Relaxed structures: Fm-3m AgCl(110) on Ia-3 Gd2O3(110)

4 cells of AgCl(110) on 1 of Gd2O3(110), with [1-11] along [1-1-1]; the film is strained by −2.6% and −2.6% in the plane and +4.0% along its normal. The learned potential PET-MAD placed the film on the substrate, for up to three pairs of terminations. DFT then relaxed up to 6 Å on each side of the interface, with the rest of the substrate held and the rest of the film rigid, and the same atoms of each slab alone.

The interface (48 Ag, 48 Cl, 40 Gd and 60 O atoms), relaxed in r2SCAN+rVV10:
196
Lattice="9.281 0 0 -3.0936 8.7502 0 0 0 56" pbc="T T F"
O 0.876 4.303 7.104
O 3.855 2.333 7.17
Gd 4.344 0.209 7.303
O 6.716 5.975 7.335
O 2.48 7.079 7.383
Gd 1.564 2.264 7.478
Gd 4.66 6.597 7.493
Gd -1.237 4.229 7.64
O 2.286 0.023 7.705
O -0.645 2.017 7.675
Gd 1.751 5.41 8.797
O 5.312 7.934 9.011
O 5.322 0.85 9.086
O 4.087 5.288 9.075
Gd -1.749 7.345 9.088
Gd 4.469 3.035 9.179
O 6.683 3.417 9.309
O -0.466 5.474 9.323
Gd 7.563 1.28 9.41
O 2.132 3.162 9.378
O -0.739 8.64 10.722
O 2.097 6.539 10.802
Gd 4.433 6.73 10.848
O -0.471 2.337 10.98
Gd 4.632 0 11.073
Gd -1.538 4.38 11.061
O 6.663 6.421 11.121
Gd 1.75 2.035 11.287
O 4.095 2.215 11.296
O 6.93 0.077 11.379
O 6.676 3.268 12.733
O 4.104 5.64 12.745
Gd -1.353 7.519 12.661
O -0.489 5.319 12.827
Gd 7.928 1.368 12.899
Gd 1.741 5.743 12.899
O 2.084 3.5 12.97
O 0.856 0.821 13.065
Gd 4.447 3.418 13.136
O 0.856 7.937 13.052
O 3.95 8.743 14.474
Gd 7.54 4.512 14.556
O -2.355 6.801 14.568
O 3.833 1.873 14.699
Gd 1.547 2.188 14.793
Gd 4.641 6.563 14.793
O -0.739 2.502 14.888
O 2.355 6.324 15.018
Gd 1.741 8.613 15.031
O 5.331 4.383 15.113
Gd 7.928 0.957 16.45
O 2.238 3.554 16.522
O -0.856 5.189 16.534
O 1.01 0.875 16.616
Gd 4.447 3.007 16.688
Gd -1.741 7.382 16.688
O 5.177 7.485 16.841
O 0.489 7.807 16.759
O 5.699 1.107 16.854
Gd 1.353 5.606 16.925
Gd 1.353 2.325 18.344
O 5.448 4.3 18.263
O 8.271 2.14 18.357
O 2.605 6.7 18.488
Gd 4.641 0 18.582
Gd -1.547 4.375 18.582
O 3.582 2.05 18.676
Gd 4.835 6.426 18.82
O -2.083 6.61 18.807
O 0.739 4.45 18.901
Gd 4.837 3.146 20.248
O 1.008 1.261 20.321
O 0.48 7.649 20.315
O 5.699 0.936 20.418
Gd 7.925 1.372 20.461
Gd 1.746 5.743 20.471
O 5.174 7.885 20.525
O 7.051 3.566 20.622
O 3.944 5.197 20.627
Gd -1.761 7.795 20.687
Gd 4.435 0.111 22.136
O 3.829 2.383 22.142
O 0.888 4.351 22.065
O 6.902 6.27 22.262
Gd 1.546 2.182 22.375
Gd 4.607 6.573 22.385
O 2.329 6.868 22.462
O 8.543 1.935 22.59
Gd -1.363 4.257 22.616
O -0.87 8.738 22.715
O 4.045 5.124 23.977
Gd 1.72 5.28 24.002
O 5.339 0.781 24.138
O 5.358 7.959 24.066
O 6.645 3.328 24.163
Gd -1.762 7.396 24.164
Gd 4.417 2.976 24.259
O -0.493 5.606 24.313
Gd 7.476 1.198 24.377
O 2.08 3.074 24.378
Ag 4.804 6.224 25.774
Ag 7.491 4.52 25.983
Ag 4.933 0.019 26.158
Cl -0.88 8.606 26.446
Ag 1.702 2.787 26.476
Cl 1.98 6.069 26.644
Cl 8.348 1.732 26.821
Cl 4.77 3.335 26.979
Cl 5.206 6.975 28.096
Cl -1.24 4.873 28.426
Ag 0.531 0.304 28.631
Ag 0.217 7.007 28.55
Cl 5.086 0.241 28.71
Ag 3.444 4.936 28.701
Ag 6.597 2.529 28.751
Cl 1.855 2.626 28.947
Ag 6.395 5.884 30.449
Ag 3.683 7.707 30.39
Cl 8.039 1.303 30.633
Ag 0.103 3.688 30.61
Cl 1.84 5.823 30.635
Ag 3.523 1.392 30.657
Cl 5.011 3.699 30.653
Cl -1.251 7.926 30.666
Ag 0.309 0.308 32.648
Cl 4.95 0.308 32.648
Cl 1.856 2.496 32.648
Ag 6.497 2.496 32.648
Cl -1.237 4.684 32.648
Ag 3.403 4.684 32.648
Ag 0.31 6.871 32.648
Cl 4.95 6.871 32.648
Ag 3.403 1.402 34.67
Cl 8.044 1.402 34.67
Ag 0.31 3.59 34.67
Cl 4.95 3.59 34.67
Cl 1.856 5.777 34.67
Ag 6.497 5.777 34.67
Cl -1.237 7.965 34.67
Ag 3.403 7.965 34.67
Ag 0.309 0.308 36.693
Cl 4.95 0.308 36.693
Cl 1.856 2.496 36.693
Ag 6.497 2.496 36.693
Cl -1.237 4.684 36.693
Ag 3.403 4.684 36.693
Ag 0.31 6.871 36.693
Cl 4.95 6.871 36.693
Ag 3.403 1.402 38.715
Cl 8.044 1.402 38.715
Ag 0.31 3.59 38.715
Cl 4.95 3.59 38.715
Cl 1.856 5.777 38.715
Ag 6.497 5.777 38.715
Cl -1.237 7.965 38.715
Ag 3.403 7.965 38.715
Ag 0.309 0.308 40.738
Cl 4.95 0.308 40.738
Cl 1.856 2.496 40.738
Ag 6.497 2.496 40.738
Cl -1.237 4.684 40.738
Ag 3.403 4.684 40.738
Ag 0.31 6.871 40.738
Cl 4.95 6.871 40.738
Ag 3.403 1.402 42.76
Cl 8.044 1.402 42.76
Ag 0.31 3.59 42.76
Cl 4.95 3.59 42.76
Cl 1.856 5.777 42.76
Ag 6.497 5.777 42.76
Cl -1.237 7.965 42.76
Ag 3.403 7.965 42.76
Ag 0.306 0.303 44.742
Ag 6.493 2.49 44.742
Ag 3.4 4.678 44.742
Ag 0.306 6.865 44.742
Cl 4.954 0.306 44.823
Cl 1.86 2.494 44.823
Cl -1.234 4.681 44.823
Cl 4.954 6.869 44.823
Cl 8.049 1.411 46.755
Cl 4.955 3.599 46.755
Cl 1.862 5.786 46.755
Cl -1.232 7.974 46.755
Ag 3.418 1.406 46.978
Ag 0.324 3.593 46.978
Ag 6.511 5.781 46.978
Ag 3.418 7.968 46.978
Ag 0.306 0.305 48.667
Ag 6.494 2.492 48.667
Ag 3.4 4.68 48.667
Ag 0.306 6.867 48.667
Cl 4.956 0.305 48.968
Cl 1.862 2.493 48.968
Cl -1.232 4.68 48.968
Cl 4.956 6.868 48.968

The strained slab of Fm-3m AgCl(110) alone (48 Ag and 48 Cl atoms), relaxed in r2SCAN+rVV10:
96
Lattice="9.281 0 0 -3.0936 8.7502 0 0 0 38.4" pbc="T T F"
Cl 4.898 3.346 7.374
Cl 7.463 0.734 8.067
Cl -0.222 8.216 8.21
Ag 2.492 7.897 8.614
Ag 4.753 5.155 9.011
Cl 2.058 5.412 8.975
Ag 3.798 1.848 9.061
Ag 6.801 3.151 9.053
Ag -2.119 8.099 9.844
Cl 1.444 1.988 10.388
Ag 7.915 0.989 10.473
Cl -1.258 4.593 10.624
Ag 0.344 6.828 10.594
Cl 5.111 6.882 10.712
Cl 4.994 0.446 11.011
Ag 3.001 4.024 10.984
Ag 0.402 3.545 12.545
Ag 3.161 1.454 12.693
Cl 4.853 3.617 12.688
Ag 6.574 5.628 12.719
Cl 1.8 5.767 12.733
Cl -1.23 7.867 12.683
Ag 3.431 7.918 12.812
Cl 8.083 1.466 12.881
Ag 0.293 0.3 14.771
Cl 4.934 0.3 14.771
Cl 1.84 2.487 14.771
Ag 6.481 2.487 14.771
Cl -1.254 4.675 14.771
Ag 3.387 4.675 14.771
Ag 0.293 6.862 14.771
Cl 4.934 6.862 14.771
Ag 3.387 1.393 16.794
Cl 8.027 1.393 16.794
Ag 0.293 3.581 16.794
Cl 4.934 3.581 16.794
Cl 1.84 5.769 16.794
Ag 6.481 5.769 16.794
Cl -1.254 7.956 16.794
Ag 3.387 7.956 16.794
Ag 0.293 0.3 18.816
Cl 4.934 0.3 18.816
Cl 1.84 2.487 18.816
Ag 6.481 2.487 18.816
Cl -1.254 4.675 18.816
Ag 3.387 4.675 18.816
Ag 0.293 6.862 18.816
Cl 4.934 6.862 18.816
Ag 3.387 1.393 20.839
Cl 8.027 1.393 20.839
Ag 0.293 3.581 20.839
Cl 4.934 3.581 20.839
Cl 1.84 5.769 20.839
Ag 6.481 5.769 20.839
Cl -1.254 7.956 20.839
Ag 3.387 7.956 20.839
Ag 0.293 0.3 22.861
Cl 4.934 0.3 22.861
Cl 1.84 2.487 22.861
Ag 6.481 2.487 22.861
Cl -1.254 4.675 22.861
Ag 3.387 4.675 22.861
Ag 0.293 6.862 22.861
Cl 4.934 6.862 22.861
Ag 3.387 1.393 24.884
Cl 8.027 1.393 24.884
Ag 0.293 3.581 24.884
Cl 4.934 3.581 24.884
Cl 1.84 5.769 24.884
Ag 6.481 5.769 24.884
Cl -1.254 7.956 24.884
Ag 3.387 7.956 24.884
Ag 0.29 0.294 26.865
Cl 4.937 0.297 26.947
Cl 1.844 2.485 26.947
Ag 6.477 2.482 26.865
Cl -1.25 4.672 26.947
Ag 3.384 4.669 26.865
Ag 0.29 6.857 26.865
Cl 4.937 6.86 26.947
Cl 8.033 1.403 28.879
Cl 4.939 3.59 28.879
Cl 1.846 5.778 28.879
Cl -1.248 7.965 28.879
Ag 3.402 1.397 29.102
Ag 0.308 3.585 29.102
Ag 6.495 5.772 29.102
Ag 3.402 7.96 29.102
Ag 0.29 0.296 30.791
Ag 6.478 2.484 30.791
Ag 3.384 4.671 30.791
Ag 0.29 6.859 30.791
Cl 4.94 0.296 31.091
Cl 1.846 2.484 31.091
Cl -1.248 4.671 31.091
Cl 4.939 6.859 31.091

The interface (48 Ag, 48 Cl, 40 Gd and 60 O atoms), relaxed in r2SCAN+rVV10:
196
Lattice="9.281 0 0 -3.0936 8.7502 0 0 0 56" pbc="T T F"
O 5.227 0.868 7.152
Gd 1.771 5.185 7.224
O 5.501 8.121 7.191
O 3.972 5.198 7.27
Gd 4.447 2.975 7.418
O -0.416 5.6 7.382
Gd -1.784 7.336 7.422
O 2.098 3.131 7.496
Gd 7.387 1.198 7.574
O 6.569 3.303 7.558
Gd 4.451 6.703 8.771
O -0.764 8.646 8.75
O 2.084 6.516 8.892
O -0.491 2.303 9.043
Gd -1.507 4.33 9.008
Gd 1.518 8.736 9.072
O 6.686 6.398 9.179
O 6.862 0.111 9.417
Gd 1.705 2.024 9.352
O 4.056 2.179 9.419
O 6.68 3.291 10.815
O 4.108 5.671 10.792
Gd -1.333 7.495 10.774
O -0.475 5.331 10.904
Gd 7.919 1.392 10.98
Gd 1.743 5.739 10.989
O 2.074 3.516 11.052
O 0.834 7.917 11.137
O 0.865 0.794 11.152
Gd 4.456 3.443 11.211
O 3.95 8.743 12.501
Gd 7.54 4.512 12.582
O -2.355 6.801 12.595
O 3.833 1.873 12.726
Gd 1.547 2.188 12.82
Gd 4.641 6.563 12.82
O -0.739 2.502 12.915
O 2.355 6.324 13.045
O 5.331 4.383 13.139
Gd 1.741 8.613 13.058
Gd 7.928 0.957 14.477
O 2.238 3.554 14.549
O 1.01 0.875 14.643
O -0.856 5.189 14.561
Gd 4.447 3.007 14.715
Gd -1.741 7.382 14.715
O 0.489 7.807 14.786
O 5.699 1.107 14.881
O 5.177 7.485 14.868
Gd 1.353 5.606 14.952
O 5.448 4.3 16.29
O 8.271 2.14 16.384
Gd 1.353 2.325 16.372
O 2.605 6.7 16.515
Gd 4.641 0 16.609
Gd -1.547 4.375 16.609
O 3.582 2.05 16.703
Gd 4.835 6.426 16.847
O -2.083 6.61 16.834
O 0.739 4.45 16.928
Gd 4.835 3.144 18.266
O 0.489 7.643 18.337
O 5.699 0.943 18.432
O 1.01 1.265 18.35
Gd 7.928 1.368 18.503
Gd 1.741 5.743 18.503
O 5.177 7.875 18.575
O 7.043 3.562 18.657
O 3.95 5.196 18.67
Gd -1.741 7.794 18.741
O 0.861 4.367 20.08
Gd 4.437 0.142 20.158
O 3.831 2.424 20.16
O 6.927 6.239 20.312
Gd 1.549 2.176 20.389
Gd 4.64 6.568 20.395
O 2.355 6.883 20.488
O 8.539 1.948 20.609
Gd -1.334 4.227 20.613
O -0.869 8.748 20.722
O 5.316 0.831 22.139
Gd 1.765 5.337 22.056
O 4.088 5.275 22.218
O 5.314 7.905 22.158
Gd 4.467 3.038 22.283
Gd -1.754 7.346 22.323
O 2.127 3.108 22.417
O 6.709 3.443 22.395
O -0.466 5.456 22.456
Gd 7.572 1.224 22.559
O -0.76 8.694 23.841
O -0.37 2.372 23.896
O 2.042 6.551 23.942
Gd 4.441 6.724 23.953
Gd 4.639 0.023 24.13
Gd -1.456 4.324 24.069
O 6.598 6.209 24.127
Gd 1.775 2.005 24.289
O 4.065 2.27 24.331
O 6.89 0.073 24.424
Ag -1.629 7.407 25.711
Ag 1.444 5.782 25.923
Ag 4.807 3.054 26.241
Ag 7.279 0.753 26.382
Cl 4.147 6.134 26.639
Cl 1.483 3.138 26.67
Cl 7.178 4.13 26.715
Cl 4.13 0.081 26.819
Cl -2.213 8.099 28.001
Cl 0.816 5.809 28.474
Ag 2.774 7.686 28.521
Ag 2.63 1.329 28.616
Ag 5.952 5.714 28.63
Cl 7.345 1.227 28.742
Ag -0.365 3.4 28.653
Cl 4.26 3.438 28.796
Ag -0.847 7.007 30.22
Ag 2.473 4.657 30.436
Cl 4.168 0.043 30.592
Ag 8.977 0.032 30.557
Cl 1.117 2.295 30.608
Cl 7.357 4.59 30.617
Cl 4.235 6.704 30.558
Ag 5.734 2.305 30.67
Ag 2.657 1.221 32.6
Cl 7.298 1.221 32.6
Ag -0.436 3.409 32.6
Cl 4.204 3.409 32.6
Cl 1.111 5.596 32.6
Ag 5.751 5.596 32.6
Cl -1.983 7.784 32.6
Ag 2.657 7.784 32.6
Cl 4.204 0.127 34.622
Ag 8.845 0.127 34.622
Cl 1.111 2.315 34.622
Ag 5.751 2.315 34.622
Ag 2.657 4.502 34.622
Cl 7.298 4.502 34.622
Ag -0.436 6.69 34.622
Cl 4.204 6.69 34.622
Ag 2.657 1.221 36.645
Cl 7.298 1.221 36.645
Ag -0.436 3.409 36.645
Cl 4.204 3.409 36.645
Cl 1.111 5.596 36.645
Ag 5.751 5.596 36.645
Cl -1.983 7.784 36.645
Ag 2.657 7.784 36.645
Cl 4.204 0.127 38.667
Ag 8.845 0.127 38.667
Cl 1.111 2.315 38.667
Ag 5.751 2.315 38.667
Ag 2.657 4.502 38.667
Cl 7.298 4.502 38.667
Ag -0.436 6.69 38.667
Cl 4.204 6.69 38.667
Ag 2.657 1.221 40.69
Cl 7.298 1.221 40.69
Ag -0.436 3.409 40.69
Cl 4.204 3.409 40.69
Cl 1.111 5.596 40.69
Ag 5.751 5.596 40.69
Cl -1.983 7.784 40.69
Ag 2.657 7.784 40.69
Cl 4.204 0.127 42.712
Ag 8.845 0.127 42.712
Cl 1.111 2.315 42.712
Ag 5.751 2.315 42.712
Ag 2.657 4.502 42.712
Cl 7.298 4.502 42.712
Ag -0.436 6.69 42.712
Cl 4.204 6.69 42.712
Ag 2.654 1.215 44.694
Ag -0.44 3.403 44.694
Ag 5.748 5.59 44.694
Ag 2.654 7.778 44.694
Cl 7.301 1.218 44.775
Cl 4.208 3.406 44.775
Cl 1.114 5.594 44.775
Cl -1.98 7.781 44.775
Cl 4.21 0.136 46.707
Cl 1.116 2.324 46.707
Cl 7.303 4.511 46.707
Cl 4.21 6.699 46.707
Ag 8.859 0.131 46.93
Ag 5.766 2.318 46.93
Ag 2.672 4.506 46.93
Ag -0.422 6.693 46.93
Ag 2.654 1.217 48.62
Ag -0.439 3.405 48.62
Ag 5.748 5.592 48.62
Ag 2.654 7.78 48.62
Cl 7.304 1.218 48.92
Cl 4.21 3.405 48.92
Cl 1.116 5.593 48.92
Cl -1.977 7.78 48.92
